Relaxed structures: VRu2Ga

The V and Ga atoms of VRu2Ga were arranged in different patterns on the sites that they share. All patterns used one cell of 16 atoms with 8 of these sites, and the atoms and the lattice relaxed.

VRu2Ga (Fm-3m), relaxed in r2SCAN (VASP):
{"group": "Fm-3m", "cell": {"a": 5.98}, "sites": [["Ga", "4b", 0, 0, 0.5], ["Ru", "8c", 0.25, 0.25, 0.25], ["V", "4a", 0, 0, 0]]}

VRu2Ga (Fm-3m), relaxed in PBEsol (GPAW):
{"group": "Fm-3m", "cell": {"a": 5.959}, "sites": [["Ga", "4b", 0, 0, 0.5], ["Ru", "8c", 0.25, 0.25, 0.25], ["V", "4a", 0, 0, 0]]}

VRu2Ga (Fm-3m), relaxed in MS0 (VASP):
{"group": "Fm-3m", "cell": {"a": 5.965}, "sites": [["Ga", "4b", 0, 0, 0.5], ["Ru", "8c", 0.25, 0.25, 0.25], ["V", "4a", 0, 0, 0]]}

VRu2Ga (Pm-3m), relaxed in PBEsol (GPAW):
{"group": "Pm-3m", "cell": {"a": 5.965}, "sites": [["Ga", "1b", 0.5, 0.5, 0.5], ["Ga", "3c", 0, 0.5, 0.5], ["Ru", "8g", 0.2465, 0.2465, 0.2465], ["V", "1a", 0, 0, 0], ["V", "3d", 0, 0, 0.5]]}

VRu2Ga (Pm-3m), relaxed in MS0 (VASP):
{"group": "Pm-3m", "cell": {"a": 5.976}, "sites": [["Ga", "1b", 0.5, 0.5, 0.5], ["Ga", "3c", 0, 0.5, 0.5], ["Ru", "8g", 0.2459, 0.2459, 0.2459], ["V", "1a", 0, 0, 0], ["V", "3d", 0, 0, 0.5]]}

VRu2Ga (P42/mmc), relaxed in PBEsol (GPAW):
{"group": "P4_2/mmc", "cell": {"a": 5.975, "c": 5.937}, "sites": [["Ga", "2b", 0.5, 0.5, 0], ["Ga", "2d", 0, 0.5, 0.5], ["Ru", "8n", 0.2467, 0.2467, 0.25], ["V", "2a", 0, 0, 0], ["V", "2c", 0, 0.5, 0]]}

VRu2Ga (P42/mmc), relaxed in MS0 (VASP):
{"group": "P4_2/mmc", "cell": {"a": 5.984, "c": 5.954}, "sites": [["Ga", "2b", 0.5, 0.5, 0], ["Ga", "2d", 0, 0.5, 0.5], ["Ru", "8n", 0.2458, 0.2458, 0.25], ["V", "2a", 0, 0, 0], ["V", "2c", 0, 0.5, 0]]}

VRu2Ga (P4/mmm), relaxed in r2SCAN (VASP):
{"group": "P4/mmm", "cell": {"a": 3.005, "c": 5.947}, "sites": [["Ga", "1b", 0, 0, 0.5], ["Ru", "2h", 0.5, 0.5, 0.2435], ["V", "1a", 0, 0, 0]]}

VRu2Ga (P4/mmm), relaxed in PBEsol (GPAW):
{"group": "P4/mmm", "cell": {"a": 2.987, "c": 5.945}, "sites": [["Ga", "1b", 0, 0, 0.5], ["Ru", "2h", 0.5, 0.5, 0.2441], ["V", "1a", 0, 0, 0]]}

VRu2Ga (P4/mmm), relaxed in MS0 (VASP):
{"group": "P4/mmm", "cell": {"a": 3.002, "c": 5.923}, "sites": [["Ga", "1b", 0, 0, 0.5], ["Ru", "2h", 0.5, 0.5, 0.2428], ["V", "1a", 0, 0, 0]]}
